Relaxed point defects in CdZnSi2P4 (I-4)

Each is one defect in a periodic cell, named by the atoms that it adds and removes. Nearby atoms may have rearranged, and its site needn't be the most stable one. Unless it was free, the lattice is the bulk crystal's, which may come from another functional.

Ge in place of one P atom (Cd12GeP47Si24Zn12, atomic moments summing to 0.5 μB), relaxed in r2SCAN:
96
Lattice="-8.29 -8.29 -5.2562 8.29 -8.29 -5.2562 5.5266 -5.5266 10.5125" pbc="T T T"
P 1.558 -15.128 -9.145
Zn -0.018 -13.827 -7.89
P 1.309 -17.828 -6.688
P -4.196 -12.262 -6.633
P 1.303 -12.285 -6.604
Cd 2.751 -19.33 -5.261
Cd -2.747 -13.823 -5.257
Cd 2.866 -13.797 -5.295
Si 5.533 -11.057 -5.256
Si -0.013 -11.053 -5.244
P 4.36 -17.93 -3.892
Ge 1.231 -15.325 -3.855
P 4.338 -12.357 -3.857
P -1.242 -12.333 -3.876
P -4.329 -9.733 -3.904
P 1.203 -9.739 -3.888
P 6.727 -9.736 -3.896
P -1.197 -6.851 -3.895
P 4.305 -6.843 -3.92
Zn 8.294 -11.08 -2.676
Si 5.5 -8.288 -2.661
Zn 2.9 -16.589 -2.611
Si -0.027 -13.754 -2.602
Si 5.546 -13.811 -2.608
Zn -2.784 -11.027 -2.627
Zn 2.752 -11.048 -2.611
Si -5.541 -8.305 -2.649
Si 0.007 -8.292 -2.628
Zn -2.756 -5.531 -2.637
Zn 2.769 -5.518 -2.644
P 4.085 -20.546 -1.371
P -1.454 -15 -1.36
P 6.994 -12.604 -1.369
P -1.435 -9.496 -1.367
P 4.082 -9.493 -1.372
P -4.069 -7.124 -1.389
P 1.458 -7.088 -1.386
P 6.935 -7.097 -1.42
P -1.442 -3.975 -1.37
P 4.124 -15.003 -1.328
P 1.44 -12.578 -1.338
Si 8.266 -8.317 -0.106
Si 2.763 -19.337 -0.012
Cd 0.001 -16.57 -0.014
Cd 5.548 -16.591 0.021
Si 2.761 -13.805 0.004
Si 8.304 -13.814 0.007
Cd 5.523 -11.06 -0.002
Cd 0.002 -11.035 0.034
Si -2.746 -8.299 0.006
Si 2.769 -8.284 -0.001
Cd 0.002 -5.547 -0.015
Si 2.769 -2.774 -0.012
P 7.095 -9.597 1.349
P 1.57 -4.105 1.344
P 3.964 -18.027 1.366
P 1.565 -15.136 1.366
P 7.1 -15.135 1.385
P -1.548 -12.516 1.379
P 3.962 -12.494 1.377
P 9.5 -12.494 1.376
P 1.569 -9.587 1.385
P -1.558 -6.971 1.378
P 3.975 -6.971 1.368
Si 2.77 -16.578 2.623
Si 8.292 -16.595 2.643
Zn 0.016 -13.823 2.631
Zn 5.539 -13.799 2.62
Zn 11.046 -13.816 2.639
Si -2.74 -11.071 2.632
Si 2.771 -11.039 2.633
Si 8.3 -11.03 2.612
Zn 0.007 -8.278 2.638
Zn 5.546 -8.276 2.618
Si 2.774 -5.525 2.627
P 4.228 -15.377 3.866
P 9.733 -15.389 3.892
P 1.329 -12.254 3.886
P 6.856 -12.235 3.876
P -1.307 -9.85 3.884
P 4.222 -9.836 3.882
P 9.757 -9.819 3.862
P 1.329 -6.725 3.891
P 4.209 -4.315 3.889
Cd 2.774 -13.828 5.241
Cd 8.274 -13.822 5.237
Si 0.005 -11.056 5.255
Si 5.531 -11.047 5.252
Cd 2.766 -8.292 5.258
Si 5.517 -5.525 5.269
P 1.204 -9.742 6.629
P 6.731 -9.728 6.621
P 4.314 -6.841 6.639
Si 5.527 -8.288 7.885
P 6.976 -7.09 9.139
Cd 5.529 -5.528 10.509

Mn in place of one Si atom (Cd6MnP24Si11Zn6, charge +3, atomic moments summing to 2.2 μB), loosely relaxed in r2SCAN:
48
Lattice="2.7633 -8.29 -5.2562 2.7633 8.29 -5.2562 8.29 -2.7633 5.2562" pbc="T T T"
Zn 5.471 -2.772 -7.891
P 6.844 -1.237 -6.678
P 4.218 -4.311 -6.632
P 4.238 1.207 -6.621
Cd 8.285 -2.786 -5.273
Si 5.545 -0.048 -5.269
Si 5.503 -5.54 -5.24
Cd 2.766 2.745 -5.236
Cd 8.29 2.772 -5.237
P 4.294 -6.851 -3.886
P 6.737 -4.218 -3.903
P 12.26 -4.184 -3.887
P 9.867 -1.361 -3.92
P 4.335 -1.337 -3.887
P 6.719 1.245 -3.856
P 4.362 4.262 -3.876
Zn 2.769 -0.035 -2.655
Mn 5.525 2.752 -2.672
Si 5.521 -8.276 -2.629
Zn 2.76 -5.523 -2.636
Zn 8.281 -5.537 -2.613
Si 5.544 -2.787 -2.607
Si 11.058 -2.776 -2.581
Zn 8.367 -0.037 -2.627
Si 11.046 2.759 -2.601
P 9.6 -9.493 -1.376
P 6.959 -7.076 -1.357
P 4.065 -3.98 -1.377
P 9.57 -3.965 -1.361
P 7.012 -1.562 -1.384
P 1.445 -1.532 -1.39
P 4.056 1.589 -1.409
P 9.601 1.551 -1.353
P 6.998 3.933 -1.439
Si 8.294 -8.293 -0.003
Cd 11.034 -5.55 0.013
Si 8.289 -2.76 0.048
Si 2.763 -2.735 -0.045
Cd 5.564 0.015 -0.018
Si 8.296 2.773 0.022
P 3.962 -1.422 1.34
P 9.469 -6.971 1.383
P 7.078 -4.089 1.394
P 9.5 -1.434 1.401
P 7.089 1.461 1.373
Zn 5.539 -2.699 2.591
Si 8.286 0.004 2.649
Cd 8.281 -2.758 5.248

Mn in place of one Si atom (Cd6MnP24Si11Zn6, charge +1, atomic moments summing to 2.3 μB), relaxed in r2SCAN:
48
Lattice="2.7633 -8.29 -5.2562 2.7633 8.29 -5.2562 8.29 -2.7633 5.2562" pbc="T T T"
Cd 5.528 0.001 -10.505
Zn 5.494 -2.769 -7.877
Si 8.282 0.005 -7.879
Zn 5.511 2.769 -7.877
P 4.214 -4.322 -6.623
P 6.864 -1.251 -6.649
P 4.213 1.198 -6.619
Si 5.542 -0.033 -5.286
Si 5.507 -5.535 -5.24
Cd 8.293 -2.788 -5.248
Cd 8.287 2.773 -5.246
P 4.307 -6.846 -3.871
P 6.723 -4.217 -3.885
P 12.26 -4.206 -3.886
P 9.875 -1.35 -3.903
P 4.349 -1.333 -3.893
P 6.736 1.261 -3.885
P 4.34 4.247 -3.902
Zn 2.782 -0.019 -2.666
Mn 5.526 2.753 -2.67
Zn 8.275 -5.525 -2.619
Si 5.54 -2.771 -2.617
Si 11.058 -2.781 -2.606
Zn 8.345 -0.029 -2.637
P 9.609 -9.498 -1.364
P 6.965 -7.081 -1.358
P 4.075 -3.973 -1.374
P 9.598 -3.976 -1.364
P 1.442 -1.529 -1.393
P 6.986 -1.544 -1.376
P 4.065 1.581 -1.389
P 9.603 1.562 -1.37
P 6.994 3.942 -1.401
Si 8.289 -8.291 -0.007
Cd 11.045 -5.53 0.012
Si 8.285 -2.766 0.003
Si 2.762 -2.734 -0.038
Cd 5.543 0.007 -0.008
Cd 11.047 -0.013 0.005
Si 8.296 2.758 0.018
P 9.481 -6.976 1.378
P 7.077 -4.076 1.386
P 3.958 -1.425 1.356
P 9.49 -1.443 1.381
P 7.081 1.45 1.381
Si 8.29 -5.525 2.629
Zn 5.524 -2.724 2.618
Si 8.287 -0.002 2.637

Mn in place of one Si atom (Cd6MnP24Si11Zn6, charge -1, atomic moments summing to 3.6 μB), relaxed in r2SCAN:
48
Lattice="2.7633 -8.29 -5.2562 2.7633 8.29 -5.2562 8.29 -2.7633 5.2562" pbc="T T T"
Cd 5.525 0.009 -10.504
Zn 5.527 -2.759 -7.904
Si 8.289 -0.007 -7.882
Zn 5.502 2.762 -7.836
P 4.199 -4.311 -6.628
P 6.877 -1.255 -6.64
P 4.23 1.165 -6.588
Si 5.47 -5.57 -5.253
Cd 8.328 -2.821 -5.26
Si 5.587 -0.054 -5.244
Cd 8.254 2.738 -5.235
Cd 2.798 2.77 -5.239
P 6.706 -4.232 -3.9
P 12.282 -4.208 -3.864
P 4.318 -1.332 -3.887
P 9.881 -1.346 -3.888
P 6.775 1.215 -3.882
P 4.303 4.28 -3.896
P 4.28 -6.842 -3.836
Zn 8.29 -5.525 -2.653
Zn 8.319 -0.044 -2.651
Si 5.513 -2.782 -2.636
Si 11.081 -2.773 -2.616
Zn 2.723 -0.033 -2.616
Mn 5.52 2.749 -2.609
Si 11.033 2.755 -2.637
P 9.639 -9.457 -1.378
P 6.978 -7.084 -1.374
P 4.063 -3.955 -1.351
P 9.604 -3.964 -1.378
P 1.41 -1.56 -1.387
P 6.963 -1.571 -1.377
P 3.953 1.526 -1.379
P 9.616 1.541 -1.375
P 7.081 4.018 -1.401
Si 8.292 -8.291 -0.006
Cd 11.04 -5.529 0.007
Si 8.283 -2.763 -0.008
Si 2.736 -2.73 0.004
Cd 5.517 0.05 -0.049
Si 8.33 2.807 -0.025
P 7.101 1.477 1.329
P 9.488 -6.98 1.382
P 7.078 -4.079 1.356
P 3.98 -1.41 1.354
P 9.492 -1.438 1.36
Zn 5.565 -2.709 2.635
Si 8.297 0.031 2.6

Mn in place of one Si atom (Cd6MnP24Si11Zn6, charge -3, atomic moments summing to 4 μB), loosely relaxed in r2SCAN:
48
Lattice="2.7633 -8.29 -5.2562 2.7633 8.29 -5.2562 8.29 -2.7633 5.2562" pbc="T T T"
Cd 5.534 0.006 -10.495
Zn 5.567 -2.802 -7.919
Zn 5.474 2.776 -7.843
P 4.223 -4.34 -6.602
P 6.884 -1.27 -6.645
P 4.22 1.165 -6.59
Cd 2.774 -2.766 -5.25
Si 5.604 -0.043 -5.279
Cd 8.269 2.752 -5.281
Si 5.471 -5.628 -5.223
Cd 8.329 -2.805 -5.227
P 6.786 1.232 -3.956
P 4.28 4.269 -3.981
P 6.695 -4.25 -3.886
P 4.34 -1.308 -3.889
P 9.896 -1.317 -3.86
P 4.253 -6.837 -3.778
P 12.303 -4.223 -3.827
Zn 8.309 -5.532 -2.679
Zn 2.749 0.029 -2.656
Zn 8.272 -0.023 -2.687
Si 5.544 -8.31 -2.632
Si 5.504 -2.791 -2.645
Si 11.083 -2.776 -2.616
Mn 5.52 2.754 -2.612
Zn 8.3 5.531 -2.612
P 9.634 -9.486 -1.374
P 7.015 -7.096 -1.386
P 9.6 -3.968 -1.369
P 4.043 -3.938 -1.359
P 6.946 -1.563 -1.376
P 1.433 -1.512 -1.429
P 9.564 1.571 -1.406
P 3.966 1.489 -1.303
P 7.073 4.032 -1.316
Si 8.316 -8.291 -0.004
Si 8.269 -2.759 -0.016
Si 2.699 -2.723 -0.022
Cd 5.511 0.027 0.012
Cd 11.055 0.032 -0.044
Si 8.329 2.835 -0.003
P 9.484 -1.428 1.339
P 9.489 -6.96 1.396
P 7.072 -4.071 1.359
P 3.97 -1.467 1.386
P 7.133 1.467 1.355
Si 8.265 -5.51 2.62
Si 8.305 0.009 2.622

Mn in place of one Si atom (Cd6MnP24Si11Zn6, charge -2, atomic moments summing to 4.3 μB), relaxed in r2SCAN:
48
Lattice="2.7633 -8.29 -5.2562 2.7633 8.29 -5.2562 8.29 -2.7633 5.2562" pbc="T T T"
Cd 5.53 -0.004 -10.498
Zn 5.556 -2.782 -7.913
Si 8.292 -0.027 -7.879
Zn 5.494 2.766 -7.828
P 4.212 -4.33 -6.616
P 6.879 -1.271 -6.641
P 4.224 1.162 -6.585
Cd 2.768 -2.764 -5.253
Si 5.607 -0.051 -5.265
Cd 8.249 2.731 -5.252
Cd 2.785 2.8 -5.273
Si 5.459 5.569 -5.276
Si 5.478 -5.599 -5.235
Cd 8.334 -2.812 -5.238
P 4.284 4.285 -3.96
P 6.7 -4.233 -3.889
P 4.329 -1.318 -3.896
P 9.888 -1.329 -3.872
P 6.782 1.212 -3.923
P 4.272 -6.85 -3.812
P 12.296 -4.216 -3.836
Zn 8.296 -5.53 -2.653
Zn 8.298 -0.031 -2.67
Si 5.509 -2.776 -2.636
Si 11.085 -2.77 -2.618
Zn 2.748 0.02 -2.63
Mn 5.525 2.762 -2.623
Si 11.025 2.766 -2.643
Zn 8.304 5.538 -2.599
P 9.639 -9.473 -1.379
P 6.987 -7.094 -1.381
P 9.605 -3.962 -1.377
P 4.055 -3.94 -1.356
P 6.96 -1.565 -1.377
P 1.418 -1.526 -1.431
P 9.592 1.56 -1.396
P 3.973 1.513 -1.32
P 7.076 4.016 -1.327
Si 8.3 -8.295 -0.006
Si 8.278 -2.756 -0.011
Cd 5.501 0.031 -0.01
Si 8.334 2.82 -0.004
P 7.071 -4.081 1.341
P 9.492 -1.424 1.34
P 7.111 1.467 1.342
P 9.49 -6.969 1.376
P 3.964 -1.447 1.365
Si 8.303 0.025 2.609

Mn in place of one Si atom (Cd6MnP24Si11Zn6, atomic moments summing to 2.9 μB), loosely relaxed in r2SCAN:
48
Lattice="2.7633 -8.29 -5.2562 2.7633 8.29 -5.2562 8.29 -2.7633 5.2562" pbc="T T T"
Zn 5.512 -2.808 -7.966
P 6.783 -1.178 -6.79
P 4.229 1.152 -6.765
P 4.209 -4.298 -6.621
Si 5.532 -5.489 -5.252
Cd 13.809 -2.756 -5.254
Cd 8.203 -2.68 -5.3
Mn 5.531 0.002 -5.271
Cd 2.816 2.669 -5.277
Si 5.525 5.497 -5.256
Cd 2.847 -2.669 -5.223
Cd 8.232 2.665 -5.213
P 4.33 -6.827 -3.922
P 6.739 -4.173 -3.875
P 12.239 -4.219 -3.922
P 9.819 -1.287 -3.93
P 4.327 4.161 -3.905
P 4.389 -1.26 -3.746
P 6.672 1.254 -3.749
Si 5.534 -8.298 -2.699
Zn 2.753 -5.514 -2.688
Si 11.02 -2.761 -2.701
Zn 8.286 -5.509 -2.622
Si 5.537 -2.783 -2.557
Zn 8.315 -0.014 -2.573
Si 11.053 2.745 -2.628
Si 5.526 2.777 -2.573
Zn 2.75 -0.003 -2.546
P 9.611 -9.484 -1.384
P 6.954 -7.088 -1.396
P 4.074 -4.012 -1.353
P 9.624 -3.962 -1.371
P 1.429 -1.585 -1.347
P 7.003 -1.584 -1.327
P 9.63 1.538 -1.343
P 4.079 1.578 -1.328
P 6.963 4.003 -1.346
Si 8.289 -8.27 -0.029
Si 8.306 -2.793 0.031
Cd 5.545 -0.003 0.003
Si 8.275 2.755 -0.008
P 9.512 -6.932 1.331
P 3.989 -1.468 1.345
P 7.066 -4.122 1.368
P 9.51 -1.464 1.402
P 7.081 1.45 1.378
Zn 5.538 -2.766 2.622
Si 8.3 0.012 2.628

Mn in place of one Si atom (Cd6MnP24Si11Zn6, charge +2, atomic moments summing to 1.7 μB), loosely relaxed in r2SCAN:
48
Lattice="2.7633 -8.29 -5.2562 2.7633 8.29 -5.2562 8.29 -2.7633 5.2562" pbc="T T T"
Zn 5.464 -2.755 -7.888
P 6.861 -1.251 -6.672
P 4.22 -4.315 -6.629
P 4.222 1.207 -6.617
Cd 2.762 -8.287 -5.253
Cd 8.289 -2.773 -5.255
Si 5.543 -0.047 -5.294
Si 5.502 -5.533 -5.244
Cd 8.292 2.773 -5.241
P 4.307 -6.846 -3.876
P 6.741 -4.228 -3.9
P 12.25 -4.185 -3.887
P 9.873 -1.356 -3.907
P 4.349 -1.331 -3.886
P 6.714 1.242 -3.868
P 4.354 4.262 -3.881
Zn 2.773 -0.037 -2.658
Mn 5.52 2.751 -2.675
Si 5.519 -8.279 -2.628
Zn 2.753 -5.524 -2.636
Zn 8.276 -5.531 -2.613
Si 5.553 -2.785 -2.623
Si 11.05 -2.774 -2.588
Zn 8.361 -0.035 -2.629
Si 11.056 2.758 -2.612
P 9.607 -9.495 -1.36
P 6.96 -7.082 -1.351
P 4.074 -3.979 -1.383
P 9.59 -3.976 -1.355
P 6.995 -1.554 -1.381
P 1.443 -1.532 -1.387
P 4.059 1.588 -1.401
P 9.6 1.561 -1.358
P 6.991 3.932 -1.431
Si 2.767 -2.739 -0.051
Si 8.288 -8.291 -0.004
Cd 11.037 -5.536 0.013
Si 8.288 -2.766 0.02
Cd 5.563 0.008 -0.011
Cd 11.044 -0.021 0.015
Si 8.292 2.772 0.022
P 3.956 -1.428 1.347
P 9.477 -6.974 1.38
P 7.083 -4.085 1.393
P 9.49 -1.441 1.396
P 7.086 1.459 1.378
Zn 5.54 -2.702 2.601
Si 8.285 0.002 2.649
